Relaxed surfaces of Nb3Ta4Te14 (C2/m)

Miller indices refer to the conventional cell with roughly a = 14.8 Å, b = 25.6 Å, c = 9.5 Å, beta = 111.2°. A slab's termination, or an adsorbate's site, needn't be the most stable one. Unless it was free, the lattice is the bulk crystal's, which may come from another functional.

A (20-1) slab (18 Nb, 24 Ta and 84 Te atoms), relaxed in r2SCAN+rVV10:
126
Lattice="16.1201 0 0 -4.4511 15.4934 0 0 0 25.6389" pbc="T T F"
Te 6.065 4.985 7.45
Te 3.116 7.205 7.45
Te 11.936 0.556 7.456
Te 15.276 1.935 7.523
Te 8.997 2.768 7.456
Te 12.339 4.148 7.523
Te 9.398 6.364 7.525
Te 6.449 8.563 7.51
Te 0.176 9.411 7.456
Te 3.521 10.79 7.525
Te -2.762 11.626 7.456
Te 0.58 13.004 7.523
Te 10.423 13.839 7.455
Te -2.358 15.216 7.523
Te 5.552 1.258 7.998
Te 2.613 3.469 8.005
Te -0.324 5.684 7.998
Te 12.854 7.899 7.996
Te 9.92 10.113 7.993
Te 6.981 12.327 7.993
Te 4.043 14.535 7.996
Ta 10.044 1.102 9.384
Ta 7.1 3.322 9.381
Nb 4.176 5.544 9.388
Ta 1.232 7.741 9.381
Ta -1.715 9.958 9.384
Ta 11.466 12.173 9.387
Ta 8.533 14.381 9.387
Nb 0.006 0.008 9.456
Ta 3.157 1.137 9.529
Nb 13.19 2.217 9.455
Ta 0.221 3.348 9.529
Nb 10.254 4.429 9.453
Ta 13.399 5.568 9.527
Nb 7.301 6.658 9.453
Ta 10.45 7.785 9.528
Nb 4.383 8.856 9.453
Nb 7.51 9.972 9.531
Nb 1.426 11.078 9.453
Ta 4.597 12.194 9.528
Nb -1.512 13.29 9.455
Ta 1.651 14.416 9.527
Te 7.65 0.982 10.883
Te 4.712 3.191 10.885
Te 1.766 5.409 10.885
Te -1.169 7.624 10.883
Te 12.01 9.836 10.882
Te 9.074 12.048 10.878
Te 6.138 14.259 10.882
Te 14.058 0.318 11.362
Te 1.258 1.671 11.432
Te 11.119 2.531 11.359
Te 14.439 3.887 11.427
Te 8.179 4.744 11.354
Te 11.499 6.101 11.425
Te 5.251 6.972 11.371
Te 8.563 8.303 11.44
Te 2.301 9.171 11.354
Te 5.615 10.522 11.44
Te -0.638 11.386 11.359
Te 2.688 12.737 11.425
Te -3.576 13.599 11.362
Te -0.251 14.95 11.427
Te 5.681 1.424 14.212
Te 2.741 3.639 14.207
Te -0.2 5.853 14.212
Te 12.98 8.066 14.214
Te 10.053 10.281 14.199
Te 7.105 12.501 14.199
Te 4.169 14.703 14.214
Te 11.94 0.566 14.285
Te 9 2.779 14.279
Te 6.062 4.992 14.277
Te 3.124 7.204 14.277
Te 0.186 9.418 14.279
Te -2.753 11.632 14.285
Te 10.417 13.831 14.268
Te 15.408 2.119 14.754
Te 12.469 4.328 14.756
Te 9.531 6.544 14.756
Te 6.594 8.755 14.761
Te 3.658 10.967 14.756
Te 0.717 13.179 14.756
Te -2.218 15.394 14.754
Ta 3.779 1.962 16.11
Ta 0.842 4.173 16.11
Ta 14.017 6.388 16.112
Ta 11.071 8.61 16.111
Nb 8.158 10.832 16.108
Ta 5.218 13.018 16.111
Ta 2.269 15.236 16.112
Nb 9.866 0.881 16.186
Nb 6.929 3.093 16.184
Nb 3.993 5.302 16.183
Nb 1.06 7.514 16.184
Nb -1.878 9.725 16.186
Nb 11.285 11.948 16.186
Nb 8.367 14.145 16.186
Ta 13.019 1.988 16.258
Ta 10.075 4.208 16.255
Ta 7.135 6.422 16.252
Ta 4.202 8.631 16.252
Ta 1.263 10.845 16.255
Ta -1.684 13.062 16.258
Nb 11.492 15.259 16.251
Te 1.386 1.841 17.633
Te 14.567 4.052 17.64
Te 11.625 6.268 17.643
Te 8.688 8.477 17.646
Te 5.748 10.69 17.646
Te 2.814 12.904 17.643
Te -0.128 15.12 17.64
Te 7.781 1.162 18.116
Te 4.843 3.375 18.116
Te 1.906 5.587 18.116
Te -1.031 7.799 18.116
Te 12.147 10.014 18.114
Te 9.219 12.24 18.129
Te 6.27 14.44 18.114
Te 14.055 0.326 18.189
Te 11.123 2.542 18.183
Te 8.183 4.755 18.183
Te 5.245 6.964 18.184
Te 2.31 9.178 18.183
Te -0.628 11.392 18.183
Te -3.568 13.598 18.189
